Relaxed point defects in Cu2ZnSiO4 (C2/c)

Each is one defect in a periodic cell, named by the atoms that it adds and removes. Nearby atoms may have rearranged, and its site needn't be the most stable one. Unless it was free, the lattice is the bulk crystal's, which may come from another functional.

One O vacancy (Cu24O47Si12Zn12, charge +2), loosely relaxed in r2SCAN:
95
Lattice="2.6508 0 -9.3594 5.836 8.9159 0.1024 5.836 -8.9159 0.1024" pbc="T T T"
O 3.499 -0.542 -8.798
O 9.283 -3.61 -8.67
O 9.304 2.4 -8.692
O 9.292 4.975 -8.472
O 9.297 -6.863 -8.433
O 9.317 -1.017 -8.42
Zn 8.022 -5.263 -8.181
Cu 5.254 -0.828 -8.195
Si 8.173 -8.202 -8.091
Cu 5.221 -3.799 -8.098
Si 8.174 -2.282 -8.096
Zn 8.147 0.696 -8.082
Cu 11.064 2.182 -8.098
Si 8.159 3.69 -8.081
Zn 8.133 6.634 -8.102
Cu 11.033 -3.862 -8.037
Cu 5.203 2.284 -7.989
Cu 11.076 -0.783 -7.943
O 7.004 -6.904 -7.689
O 7.018 -1.04 -7.655
O 6.983 4.954 -7.702
O 6.997 -3.605 -7.47
O 7.001 2.402 -7.465
O 12.84 -0.554 -7.38
O 2.822 0.58 -6.463
O 8.689 3.549 -6.354
O 8.646 -2.561 -6.344
O 8.654 0.986 -6.124
O 8.613 6.927 -6.143
Zn 7.516 -6.725 -5.752
Cu 10.41 -2.292 -5.766
Cu 4.565 0.866 -5.845
Cu 4.558 3.585 -5.808
Cu 10.516 3.674 -5.837
Si 7.471 8.188 -5.751
Si 7.304 -3.497 -5.728
Cu 4.506 -2.136 -5.709
Zn 7.505 -0.627 -5.729
Si 7.516 2.279 -5.733
Zn 7.498 5.242 -5.736
Cu 10.412 0.804 -5.626
O 6.543 -4.994 -5.476
O 6.337 1.001 -5.362
O 6.315 6.923 -5.37
O 6.256 -2.333 -5.117
O 6.385 3.555 -5.135
O 12.173 0.576 -5.047
O 7.972 -3.554 -4.087
O 2.145 -0.569 -4.127
O 8.006 2.389 -3.999
O 8.007 -6.908 -3.816
O 7.982 -0.998 -3.797
O 7.991 4.977 -3.762
Cu 9.754 -3.818 -3.578
Cu 3.901 -0.782 -3.506
Si 6.832 -8.204 -3.417
Zn 6.876 -5.248 -3.403
Cu 3.917 -3.754 -3.38
Si 6.811 -2.218 -3.359
Zn 6.833 0.71 -3.388
Cu 3.933 2.201 -3.438
Cu 9.776 2.207 -3.447
Si 6.838 3.691 -3.411
Zn 6.825 6.637 -3.403
Cu 9.742 -0.77 -3.27
O 5.705 -6.899 -3.066
O 5.648 4.955 -3.07
O 5.668 -0.961 -2.997
O 5.699 -3.545 -2.821
O 5.677 2.395 -2.803
O 11.512 -0.557 -2.695
O 1.497 0.595 -1.792
O 7.33 -2.4 -1.662
O 7.3 3.561 -1.675
O 7.339 -4.961 -1.442
O 7.327 0.987 -1.426
O 7.327 6.934 -1.441
Cu 3.262 0.782 -1.212
Zn 6.183 -6.643 -1.091
Si 6.173 -3.702 -1.08
Cu 9.091 -2.151 -1.084
Si 6.163 2.263 -1.061
Cu 9.069 3.764 -1.122
Zn 6.142 5.26 -1.089
Si 6.181 8.211 -1.068
Cu 3.251 -2.193 -1.035
Zn 6.178 -0.674 -1.034
Cu 3.251 3.759 -1.025
Cu 9.091 0.808 -0.926
O 5.003 -4.97 -0.754
O 5.007 0.979 -0.678
O 5.014 6.949 -0.692
O 5.006 3.549 -0.457
O 5.028 -2.414 -0.449
O 10.866 0.605 -0.349

One Cu vacancy (Cu23O48Si12Zn12, charge -1), loosely relaxed in r2SCAN:
95
Lattice="2.6508 0 -9.3594 5.836 8.9159 0.1024 5.836 -8.9159 0.1024" pbc="T T T"
O 3.472 -0.59 -8.806
O 9.309 -3.55 -8.695
O 9.32 2.393 -8.704
O 9.32 -6.931 -8.453
O 9.303 -0.983 -8.477
O 9.312 4.959 -8.461
Cu 5.241 -0.81 -8.266
Zn 8.155 -5.262 -8.085
Cu 5.234 -3.758 -8.054
Cu 11.075 -3.775 -8.109
Si 8.153 -2.256 -8.088
Zn 8.157 0.694 -8.078
Cu 5.244 2.177 -8.057
Cu 11.084 2.183 -8.118
Si 8.16 3.679 -8.079
Zn 8.149 6.638 -8.086
Si 8.169 -8.21 -8.049
Cu 11.064 -0.808 -7.978
O 7.003 -6.919 -7.721
O 6.99 -0.989 -7.735
O 7.005 4.959 -7.717
O 7.006 -3.553 -7.485
O 7.01 2.396 -7.49
O 12.82 -0.605 -7.402
O 2.782 0.562 -6.469
O 8.635 -2.379 -6.358
O 8.654 3.543 -6.356
O 8.679 -4.939 -6.128
O 8.672 0.978 -6.134
O 8.65 6.912 -6.123
Si 7.501 -3.688 -5.753
Cu 10.41 -2.166 -5.776
Zn 7.371 -0.648 -5.762
Cu 10.433 3.734 -5.783
Si 7.524 8.229 -5.764
Zn 7.639 -6.667 -5.744
Cu 4.555 -2.257 -5.703
Si 7.475 2.225 -5.739
Cu 4.607 3.833 -5.735
Zn 7.497 5.251 -5.747
Cu 10.419 0.792 -5.614
O 6.37 -4.989 -5.392
O 6.336 1.011 -5.381
O 6.344 6.94 -5.383
O 6.331 -2.416 -5.143
O 6.352 3.57 -5.135
O 12.177 0.587 -5.024
O 2.143 -0.574 -4.111
O 7.987 -3.552 -4.018
O 7.994 2.421 -4.007
O 7.992 -6.921 -3.759
O 7.968 -0.986 -3.789
O 7.991 4.979 -3.772
Cu 3.882 -0.855 -3.491
Zn 6.74 0.698 -3.464
Si 6.829 -8.2 -3.41
Zn 6.823 -5.26 -3.423
Cu 9.754 -3.767 -3.435
Cu 3.915 -3.748 -3.377
Si 6.834 -2.261 -3.413
Cu 9.751 2.188 -3.431
Si 6.843 3.695 -3.411
Zn 6.824 6.646 -3.424
Cu 9.731 -0.785 -3.288
Cu 3.894 2.232 -3.315
O 5.674 -6.924 -3.021
O 5.659 -1.006 -3.033
O 5.681 4.969 -3.029
O 5.687 -3.562 -2.802
O 5.675 2.413 -2.792
O 11.502 -0.574 -2.696
O 1.48 0.571 -1.776
O 7.321 -2.404 -1.678
O 7.326 3.553 -1.673
O 7.322 0.98 -1.472
O 7.315 6.923 -1.45
O 7.324 -4.968 -1.442
Cu 3.251 0.781 -1.191
Zn 6.168 -6.646 -1.052
Si 6.171 -3.694 -1.068
Cu 3.251 -2.18 -1.064
Cu 9.087 -2.188 -1.104
Zn 6.176 -0.691 -1.084
Si 6.176 2.255 -1.072
Cu 9.092 3.762 -1.096
Zn 6.17 5.248 -1.066
Si 6.159 8.201 -1.066
Cu 3.25 3.748 -1.033
Cu 9.083 0.787 -0.946
O 5.016 -4.966 -0.693
O 5.02 0.978 -0.693
O 5.009 6.918 -0.7
O 5.016 -2.407 -0.467
O 5.022 3.545 -0.457
O 10.851 0.573 -0.35

One Si vacancy (Cu24O48Si11Zn12, charge -4), loosely relaxed in r2SCAN:
95
Lattice="2.6508 0 -9.3594 5.836 8.9159 0.1024 5.836 -8.9159 0.1024" pbc="T T T"
O 3.608 -0.776 -8.949
O 9.301 -3.503 -8.718
O 9.261 2.397 -8.714
O 9.518 -6.54 -8.575
O 9.297 -0.958 -8.471
O 9.307 4.959 -8.455
Cu 5.276 -0.826 -8.3
Zn 8.152 -5.3 -8.091
Cu 5.244 -3.771 -8.056
Cu 11.069 -3.771 -8.121
Si 8.157 -2.251 -8.088
Zn 8.156 0.702 -8.089
Cu 5.308 2.346 -8.072
Cu 11.002 2.344 -8.105
Si 8.156 3.718 -8.088
Zn 8.158 6.844 -8.088
Cu 11.036 -0.825 -7.876
O 7.016 -0.959 -7.706
O 7.005 4.959 -7.721
O 6.791 -6.544 -7.601
O 7.013 -3.503 -7.46
O 7.05 2.396 -7.463
O 12.705 -0.779 -7.227
O 8.664 -2.371 -6.351
O 8.666 3.551 -6.341
O 2.839 0.507 -6.225
O 8.659 -4.925 -6.069
O 8.671 0.986 -6.12
O 8.664 6.859 -6.075
Zn 7.62 -6.777 -5.899
Cu 4.583 0.742 -5.855
Cu 10.449 3.769 -5.771
Zn 7.492 5.264 -5.772
Si 7.523 8.212 -5.77
Si 7.5 -3.689 -5.73
Cu 4.582 -2.19 -5.704
Cu 10.436 -2.224 -5.74
Zn 7.514 -0.689 -5.75
Si 7.517 2.256 -5.745
Cu 4.586 3.771 -5.724
Cu 10.435 0.784 -5.62
O 6.364 0.979 -5.391
O 6.345 -4.897 -5.302
O 6.339 6.838 -5.274
O 6.357 -2.348 -5.138
O 6.354 3.523 -5.139
O 12.162 0.542 -5.003
O 2.133 -0.622 -4.07
O 7.995 -3.493 -4
O 7.992 2.368 -4.008
O 7.978 -6.934 -3.8
O 7.986 -0.949 -3.775
O 7.996 4.903 -3.787
Cu 3.904 -0.778 -3.538
Si 6.832 -8.233 -3.41
Zn 6.832 -5.306 -3.41
Cu 3.913 -3.767 -3.39
Cu 9.75 -3.767 -3.428
Si 6.832 -2.238 -3.409
Zn 6.831 0.7 -3.409
Cu 3.896 2.156 -3.397
Cu 9.768 2.155 -3.422
Si 6.831 3.674 -3.409
Zn 6.831 6.615 -3.408
Cu 9.759 -0.778 -3.278
O 5.686 -6.934 -3.019
O 5.677 -0.949 -3.043
O 5.667 4.903 -3.03
O 5.669 -3.493 -2.818
O 5.671 2.368 -2.81
O 11.53 -0.621 -2.747
O 1.5 0.544 -1.815
O 7.307 -2.349 -1.68
O 7.308 3.523 -1.678
O 7.317 -4.898 -1.516
O 7.324 6.838 -1.543
O 7.3 0.98 -1.427
Cu 3.228 0.782 -1.199
Si 6.162 -3.689 -1.088
Cu 3.228 -2.223 -1.077
Cu 9.08 -2.191 -1.111
Zn 6.151 -0.689 -1.069
Si 6.144 2.256 -1.073
Cu 9.075 3.771 -1.094
Cu 9.08 0.744 -0.962
Cu 3.212 3.769 -1.046
Zn 6.17 5.265 -1.045
Si 6.141 8.212 -1.047
Zn 6.044 -6.776 -0.92
O 5.002 -4.924 -0.749
O 4.992 0.985 -0.698
O 4.998 6.861 -0.741
O 10.825 0.507 -0.592
O 4.999 -2.37 -0.466
O 4.996 3.55 -0.476

One interstitial O atom (Cu24O49Si12Zn12, charge -2), loosely relaxed in r2SCAN:
97
Lattice="2.6508 0 -9.3594 5.836 8.9159 0.1024 5.836 -8.9159 0.1024" pbc="T T T"
O 3.489 -0.586 -8.793
O 9.289 -3.554 -8.724
O 9.231 2.364 -8.686
O 11.573 3.691 -8.622
O 9.337 -0.978 -8.491
O 9.259 -6.911 -8.429
O 9.203 5.012 -8.429
Zn 7.632 -5.274 -8.219
Cu 5.244 -0.872 -8.174
Si 8.189 -8.245 -8.054
Cu 11.006 -3.84 -8.089
Si 8.19 -2.243 -8.098
Zn 8.17 0.705 -8.097
Si 8.128 3.68 -8.083
Zn 8.069 6.608 -8.073
Cu 5.159 -3.537 -7.978
Cu 11.009 1.951 -7.992
Cu 5.175 2.226 -8.013
Cu 11.078 -0.695 -7.929
O 7.047 -0.923 -7.739
O 6.922 4.914 -7.683
O 6.99 -7.141 -7.578
O 6.963 2.385 -7.464
O 7.016 -3.392 -7.43
O 12.878 -0.678 -7.35
O 8.713 -2.351 -6.353
O 2.865 0.499 -6.426
O 8.631 3.545 -6.355
O 8.636 -4.937 -6.195
O 8.651 0.996 -6.11
O 8.654 6.879 -6.07
Cu 4.609 0.735 -5.854
Zn 7.57 -6.615 -5.761
Si 7.528 -3.654 -5.768
Cu 4.609 -2.209 -5.766
Cu 10.451 -2.158 -5.76
Zn 7.527 -0.681 -5.767
Cu 4.557 3.775 -5.773
Cu 10.423 3.779 -5.799
Cu 10.446 0.819 -5.656
Si 7.488 2.257 -5.747
Zn 7.495 5.235 -5.743
Si 7.523 8.17 -5.72
O 6.357 -4.929 -5.389
O 6.354 0.973 -5.354
O 6.357 6.909 -5.326
O 6.382 -2.349 -5.143
O 6.316 3.539 -5.133
O 12.203 0.544 -5.023
O 2.168 -0.588 -4.086
O 8.016 -3.526 -4.04
O 7.977 2.404 -4.021
O 7.992 -6.927 -3.802
O 8.018 -0.959 -3.786
O 7.979 4.955 -3.789
Cu 3.943 -0.803 -3.541
Si 6.836 -8.203 -3.413
Zn 6.783 -5.244 -3.439
Cu 3.93 -3.81 -3.38
Cu 9.765 -3.752 -3.446
Si 6.858 -2.234 -3.427
Zn 6.879 0.705 -3.394
Cu 3.912 2.17 -3.393
Cu 9.757 2.242 -3.398
Si 6.819 3.685 -3.406
Zn 6.858 6.622 -3.379
Cu 9.772 -0.768 -3.277
O 5.698 -6.933 -3.036
O 5.709 -0.953 -3.043
O 5.674 4.965 -3.02
O 5.723 -3.5 -2.848
O 5.667 2.385 -2.809
O 11.532 -0.575 -2.686
O 1.489 0.588 -1.771
O 7.348 -2.37 -1.692
O 7.299 3.545 -1.702
O 7.41 -4.922 -1.513
O 7.329 0.994 -1.433
O 7.336 6.936 -1.433
Cu 3.254 0.769 -1.214
Cu 9.134 3.722 -1.206
Si 6.214 -3.679 -1.096
Cu 9.109 -2.167 -1.112
Zn 6.167 -0.688 -1.076
Si 6.163 2.259 -1.064
Cu 3.297 3.81 -1.09
Si 6.169 8.203 -1.053
Zn 6.263 -6.613 -1.032
Cu 3.26 -2.189 -1.032
Zn 6.24 5.241 -1.037
O 5.127 -4.972 -0.892
Cu 9.093 0.804 -0.906
O 5.005 0.971 -0.731
O 5.027 6.918 -0.705
O 5.03 -2.39 -0.481
O 5.012 3.551 -0.466
O 10.865 0.56 -0.338

One interstitial Cu atom (Cu25O48Si12Zn12, charge +1), relaxed in r2SCAN:
97
Lattice="2.6508 0 -9.3594 5.836 8.9159 0.1024 5.836 -8.9159 0.1024" pbc="T T T"
O 3.449 -0.6 -8.806
O 9.31 -3.513 -8.724
O 9.273 2.389 -8.705
O 9.321 -7.004 -8.504
O 9.291 -0.977 -8.471
O 9.282 4.967 -8.476
Cu 6.786 -5.265 -8.435
Cu 11.135 -3.589 -8.203
Cu 5.217 -0.797 -8.222
Si 8.123 -8.256 -8.089
Si 8.124 -2.23 -8.088
Zn 8.149 0.697 -8.096
Cu 5.297 1.986 -8.137
Si 8.138 3.685 -8.095
Zn 8.146 6.627 -8.095
Cu 5.14 -3.574 -7.977
Cu 11.052 -0.805 -7.958
Cu 10.962 1.947 -8.04
Zn 9.275 -5.232 -7.814
O 6.939 -7.041 -7.679
O 6.981 -0.957 -7.717
O 6.988 4.964 -7.707
O 6.971 -3.494 -7.462
O 6.992 2.392 -7.482
O 12.825 -0.627 -7.38
O 2.795 0.563 -6.47
O 8.642 -2.402 -6.366
O 8.631 3.546 -6.366
O 8.635 0.979 -6.123
O 8.636 6.916 -6.114
O 8.639 -4.965 -6.029
Cu 4.558 0.768 -5.879
Zn 7.433 -6.642 -5.766
Cu 10.4 -2.175 -5.769
Si 7.48 2.256 -5.751
Cu 10.4 3.765 -5.788
Si 7.466 -3.661 -5.738
Cu 4.557 -2.169 -5.711
Zn 7.479 -0.676 -5.748
Zn 7.492 5.246 -5.744
Si 7.478 8.185 -5.743
Cu 10.391 0.773 -5.615
Cu 4.551 3.766 -5.569
O 6.325 -4.945 -5.383
O 6.316 0.988 -5.383
O 6.324 6.913 -5.37
O 6.329 -2.37 -5.148
O 6.334 3.55 -5.137
O 12.158 0.56 -5.045
O 2.133 -0.577 -4.119
O 7.966 -3.524 -4.013
O 7.968 2.394 -4.021
O 7.965 -6.924 -3.8
O 7.973 -0.965 -3.786
O 7.972 4.963 -3.782
Cu 3.898 -0.783 -3.541
Cu 9.736 2.185 -3.452
Si 6.814 -8.203 -3.417
Zn 6.828 -5.246 -3.412
Cu 3.906 -3.733 -3.427
Cu 9.725 -3.725 -3.405
Si 6.816 -2.234 -3.417
Zn 6.816 0.705 -3.413
Cu 3.886 2.17 -3.386
Si 6.812 3.688 -3.412
Zn 6.817 6.633 -3.411
Cu 9.733 -0.776 -3.286
O 5.66 -6.922 -3.057
O 5.659 -0.963 -3.043
O 5.653 4.965 -3.044
O 5.671 -3.521 -2.835
O 5.649 2.393 -2.81
O 11.496 -0.575 -2.705
O 1.458 0.58 -1.784
O 7.301 -2.381 -1.682
O 7.285 3.551 -1.692
O 7.309 6.925 -1.45
O 7.302 -4.957 -1.432
O 7.299 0.988 -1.443
Cu 9.07 3.78 -1.256
Cu 3.226 0.785 -1.212
Zn 6.089 -6.637 -1.093
Si 6.143 -3.667 -1.113
Cu 9.07 -2.167 -1.113
Zn 6.143 -0.677 -1.081
Si 6.139 2.259 -1.077
Cu 3.23 3.767 -1.052
Zn 6.151 5.253 -1.081
Si 6.15 8.193 -1.083
Cu 3.231 -2.174 -1.05
Cu 9.058 0.778 -0.945
O 4.991 -4.942 -0.827
O 4.981 0.982 -0.706
O 4.991 6.922 -0.711
O 4.995 -2.398 -0.459
O 4.99 3.553 -0.466
O 10.825 0.567 -0.358

One interstitial Zn atom (Cu24O48Si12Zn13, charge +2), loosely relaxed in r2SCAN:
97
Lattice="2.6508 0 -9.3594 5.836 8.9159 0.1024 5.836 -8.9159 0.1024" pbc="T T T"
O 3.451 -0.583 -8.807
O 9.303 -3.529 -8.714
O 9.275 2.388 -8.706
O 9.319 -6.971 -8.496
O 9.293 -0.985 -8.474
O 9.28 4.972 -8.48
Zn 6.729 -5.216 -8.44
Cu 11.165 -3.513 -8.246
Cu 5.218 -0.793 -8.228
Cu 5.324 1.92 -8.168
Si 8.135 -8.233 -8.095
Si 8.133 -2.235 -8.093
Zn 8.138 0.688 -8.096
Si 8.133 3.686 -8.096
Zn 8.136 6.641 -8.098
Cu 11.052 -0.8 -7.961
Cu 10.943 1.919 -8.025
Cu 5.1 -3.511 -7.941
O 6.948 -6.971 -7.697
Zn 9.54 -5.222 -7.745
O 6.977 -0.981 -7.715
O 6.989 4.975 -7.711
O 6.961 -3.526 -7.472
O 6.995 2.388 -7.485
O 12.819 -0.585 -7.385
O 2.793 0.585 -6.476
O 8.628 -2.419 -6.371
O 8.628 3.549 -6.367
O 8.641 -4.972 -6.06
O 8.637 0.974 -6.127
O 8.632 6.932 -6.125
Cu 4.559 0.775 -5.881
Cu 10.391 -2.175 -5.775
Si 7.479 2.254 -5.752
Cu 10.393 3.759 -5.784
Zn 7.484 -6.649 -5.74
Si 7.47 -3.675 -5.729
Cu 4.548 -2.157 -5.705
Zn 7.478 -0.683 -5.744
Zn 7.485 5.252 -5.748
Si 7.471 8.196 -5.747
Cu 10.388 0.77 -5.612
Cu 4.537 3.757 -5.515
O 6.327 -4.965 -5.408
O 6.317 0.982 -5.388
O 6.316 6.923 -5.384
O 6.32 -2.392 -5.149
O 6.331 3.549 -5.137
O 12.158 0.576 -5.049
O 2.128 -0.571 -4.125
O 7.959 -3.545 -4.011
O 7.969 2.39 -4.023
O 7.966 -6.921 -3.781
O 7.968 -0.981 -3.786
O 7.969 4.966 -3.784
Cu 3.89 -0.784 -3.538
Cu 9.732 2.175 -3.454
Si 6.809 -8.202 -3.416
Zn 6.815 -5.254 -3.415
Cu 3.897 -3.72 -3.433
Cu 9.718 -3.73 -3.392
Si 6.808 -2.246 -3.415
Zn 6.81 0.698 -3.417
Cu 3.887 2.169 -3.372
Si 6.809 3.686 -3.417
Zn 6.807 6.635 -3.419
Cu 9.728 -0.783 -3.291
O 5.654 -6.92 -3.051
O 5.651 -0.979 -3.044
O 5.649 4.964 -3.047
O 5.659 -3.546 -2.818
O 5.651 2.39 -2.808
O 11.491 -0.571 -2.707
O 1.459 0.578 -1.783
O 7.296 -2.392 -1.68
O 7.282 3.551 -1.695
O 7.305 6.927 -1.451
O 7.29 -4.963 -1.421
O 7.302 0.985 -1.444
Cu 9.075 3.76 -1.311
Cu 3.231 0.77 -1.215
Zn 6.132 -6.646 -1.092
Si 6.145 -3.675 -1.099
Cu 3.23 -2.165 -1.06
Cu 9.068 -2.161 -1.123
Zn 6.15 -0.682 -1.087
Si 6.137 2.254 -1.077
Zn 6.144 5.258 -1.086
Si 6.148 8.197 -1.084
Cu 9.06 0.775 -0.955
Cu 3.224 3.762 -1.042
O 4.973 -4.971 -0.769
O 4.983 0.972 -0.702
O 4.986 6.932 -0.709
O 4.989 -2.417 -0.456
O 4.989 3.55 -0.464
O 10.824 0.584 -0.356

One interstitial Si atom (Cu24O48Si13Zn12, charge +4), loosely relaxed in r2SCAN:
97
Lattice="2.6508 0 -9.3594 5.836 8.9159 0.1024 5.836 -8.9159 0.1024" pbc="T T T"
O 3.463 -0.588 -8.81
O 9.338 -3.515 -8.707
O 9.256 2.393 -8.709
O 9.355 -6.952 -8.488
Si 6.693 -5.186 -8.505
O 9.299 -0.959 -8.478
O 9.251 4.986 -8.491
Cu 11.198 -3.468 -8.255
Cu 5.22 -0.861 -8.236
Cu 5.36 1.888 -8.182
Si 8.217 -8.227 -8.117
Si 8.199 -2.225 -8.123
Zn 8.107 0.679 -8.094
Si 8.116 3.686 -8.094
Zn 8.096 6.652 -8.107
Cu 5.082 -3.612 -7.969
Cu 11.054 -0.709 -7.976
Cu 10.938 2.048 -8.029
O 6.996 -6.655 -7.79
Zn 9.666 -5.209 -7.685
O 6.963 -1.097 -7.714
O 6.987 4.979 -7.695
O 6.982 -3.796 -7.571
O 7.002 2.387 -7.48
O 12.805 -0.436 -7.397
O 2.791 0.657 -6.494
O 8.582 -2.495 -6.413
O 8.638 3.552 -6.365
O 8.618 6.981 -6.167
O 8.636 0.958 -6.139
O 8.673 -4.996 -6.03
Cu 4.563 0.808 -5.877
Cu 4.539 -2.161 -5.753
Cu 10.364 -2.184 -5.805
Zn 7.447 -0.699 -5.762
Cu 10.394 3.732 -5.763
Si 7.45 8.234 -5.76
Zn 7.547 -6.646 -5.69
Si 7.489 -3.74 -5.687
Si 7.488 2.252 -5.75
Zn 7.489 5.273 -5.741
Cu 10.386 0.794 -5.629
Cu 4.558 3.743 -5.47
O 6.331 -5.008 -5.385
O 6.324 0.976 -5.393
O 6.295 6.96 -5.429
O 6.305 -2.456 -5.178
O 12.156 0.626 -5.055
O 6.353 3.551 -5.133
O 2.116 -0.56 -4.147
O 7.944 -3.565 -3.988
O 7.978 2.387 -4.019
O 7.956 -1.001 -3.819
O 7.972 4.974 -3.779
O 7.959 -6.916 -3.733
Cu 3.881 -0.79 -3.563
Si 6.802 -8.202 -3.408
Zn 6.776 -5.27 -3.386
Cu 3.879 -3.735 -3.378
Cu 9.712 -3.733 -3.379
Si 6.801 -2.258 -3.428
Zn 6.819 0.693 -3.424
Cu 3.887 2.169 -3.354
Cu 9.726 2.169 -3.434
Si 6.811 3.686 -3.418
Zn 6.783 6.641 -3.442
Cu 9.719 -0.794 -3.316
O 5.639 -1.009 -3.065
O 5.646 4.965 -3.059
O 5.637 -6.922 -3.01
O 5.634 -3.587 -2.759
O 5.654 2.382 -2.808
O 11.479 -0.569 -2.714
O 1.467 0.551 -1.781
O 7.301 -2.382 -1.688
O 7.275 3.555 -1.691
O 7.301 6.909 -1.459
O 7.24 -4.973 -1.375
O 7.311 0.99 -1.442
Cu 9.057 3.72 -1.278
Cu 3.237 0.744 -1.221
Zn 6.211 -6.688 -1.082
Si 6.197 -3.632 -1.075
Cu 3.235 -2.168 -1.079
Cu 9.071 -2.13 -1.139
Zn 6.149 -0.659 -1.109
Si 6.127 2.253 -1.082
Zn 6.107 5.256 -1.101
Si 6.156 8.185 -1.097
Cu 3.196 3.744 -1.024
Cu 9.068 0.788 -0.939
O 4.979 0.961 -0.696
O 4.977 6.954 -0.699
O 4.923 -5.008 -0.54
O 5.002 -2.44 -0.455
O 4.971 3.546 -0.465
O 10.839 0.62 -0.337

Cu in place of one Zn atom (Cu25O48Si12Zn11, charge -1), loosely relaxed in r2SCAN:
96
Lattice="2.6508 0 -9.3594 5.836 8.9159 0.1024 5.836 -8.9159 0.1024" pbc="T T T"
O 3.469 -0.639 -8.805
O 9.318 -3.486 -8.722
O 9.312 2.396 -8.7
O 9.337 -7.029 -8.474
O 9.31 -0.952 -8.459
O 9.317 4.951 -8.463
Cu 5.243 -0.791 -8.225
Si 8.161 -8.242 -8.093
Cu 8.123 -5.299 -8.093
Cu 5.25 -3.762 -8.059
Cu 11.06 -3.765 -8.119
Si 8.159 -2.255 -8.089
Zn 8.158 0.701 -8.091
Cu 5.236 2.145 -8.062
Cu 11.081 2.145 -8.122
Si 8.157 3.682 -8.093
Zn 8.155 6.616 -8.093
Cu 11.075 -0.792 -7.952
O 6.976 -7.041 -7.704
O 7.007 -0.95 -7.722
O 6.996 4.95 -7.719
O 6.992 -3.48 -7.457
O 7.006 2.396 -7.48
O 12.851 -0.638 -7.372
O 2.81 0.541 -6.455
O 8.66 -2.368 -6.353
O 8.649 3.545 -6.36
O 8.668 -4.929 -6.051
O 8.655 0.987 -6.117
O 8.652 6.902 -6.107
Cu 4.577 0.776 -5.884
Zn 7.533 -6.6 -5.803
Si 7.504 -3.677 -5.76
Cu 10.421 -2.184 -5.776
Zn 7.495 -0.693 -5.757
Cu 10.42 3.765 -5.78
Zn 7.494 5.244 -5.752
Cu 4.578 -2.189 -5.712
Si 7.498 2.253 -5.748
Cu 4.581 3.781 -5.7
Si 7.496 8.189 -5.742
Cu 10.421 0.796 -5.621
O 6.34 -4.95 -5.374
O 6.339 0.985 -5.376
O 6.342 6.913 -5.363
O 6.344 -2.375 -5.137
O 6.351 3.545 -5.142
O 12.184 0.57 -5.036
O 2.147 -0.579 -4.113
O 7.977 -3.52 -4.006
O 7.987 2.398 -4.014
O 7.983 -6.922 -3.799
O 7.988 -0.96 -3.785
O 7.989 4.96 -3.782
Cu 3.915 -0.783 -3.542
Si 6.831 -8.19 -3.408
Zn 6.831 -5.244 -3.411
Cu 3.918 -3.757 -3.381
Cu 9.745 -3.757 -3.441
Si 6.831 -2.242 -3.412
Zn 6.831 0.699 -3.412
Cu 3.906 2.188 -3.39
Cu 9.757 2.188 -3.431
Si 6.832 3.689 -3.411
Zn 6.831 6.635 -3.41
Cu 9.748 -0.783 -3.279
O 5.679 -6.922 -3.021
O 5.675 -0.96 -3.036
O 5.674 4.959 -3.04
O 5.687 -3.518 -2.815
O 5.676 2.397 -2.806
O 11.515 -0.58 -2.705
O 1.482 0.57 -1.781
O 7.318 -2.375 -1.685
O 7.313 3.547 -1.679
O 7.321 6.914 -1.456
O 7.322 -4.949 -1.449
O 7.322 0.987 -1.446
Cu 3.244 0.796 -1.196
Si 6.158 -3.679 -1.061
Cu 9.083 -2.188 -1.107
Zn 6.168 -0.693 -1.065
Si 6.165 2.258 -1.071
Cu 9.081 3.78 -1.12
Zn 6.167 5.243 -1.071
Si 6.166 8.191 -1.076
Zn 6.133 -6.599 -1.017
Cu 3.243 -2.182 -1.042
Cu 3.24 3.764 -1.038
Cu 9.083 0.775 -0.938
O 4.994 -4.93 -0.777
O 5.011 0.988 -0.705
O 5.011 6.902 -0.717
O 5.004 -2.368 -0.465
O 5.009 3.546 -0.465
O 10.851 0.544 -0.37
